Relaxed structures from a DFT study of gaseous AlH(OSiH3); name: hydrido(siloxo)aluminium

They can include metastable forms and fragments. An ion may have rearranged or come apart. Learned potentials proposed many of the starting structures.

The neutral form of AlH(OSiH3) (1 Al, 4 H, 1 O and 1 Si atoms, doublet), relaxed in ωB97X-D3(BJ):
7
pbc="F F F"
Al -1.779 -0.71 1.066
H -3.182 0.056 0.938
Si 1.011 0.132 -0.407
O -0.502 -0.056 0.169
H 1.661 1.295 0.247
H 0.964 0.364 -1.872
H 1.827 -1.081 -0.141

The cation of AlH(OSiH3) (1 Al, 4 H, 1 O and 1 Si atoms, charge +1, singlet), relaxed in ωB97X-D3(BJ):
7
pbc="F F F"
Al -2.018 0.326 0.336
H -3.519 0.569 0.586
Si 1.205 -0.195 -0.201
O -0.453 0.074 0.077
H 1.916 0.766 0.659
H 1.416 0.056 -1.637
H 1.453 -1.596 0.179

The anion of AlH(OSiH3) (1 Al, 4 H, 1 O and 1 Si atoms, charge -1, singlet), relaxed in ωB97X-D3(BJ):
7
pbc="F F F"
Al -1.618 -0.74 1.455
H -1.638 -1.39 -0.149
Si 0.619 0.406 -0.247
O -0.176 0.313 1.151
H 1.764 1.375 -0.124
H -0.196 0.913 -1.394
H 1.244 -0.877 -0.693
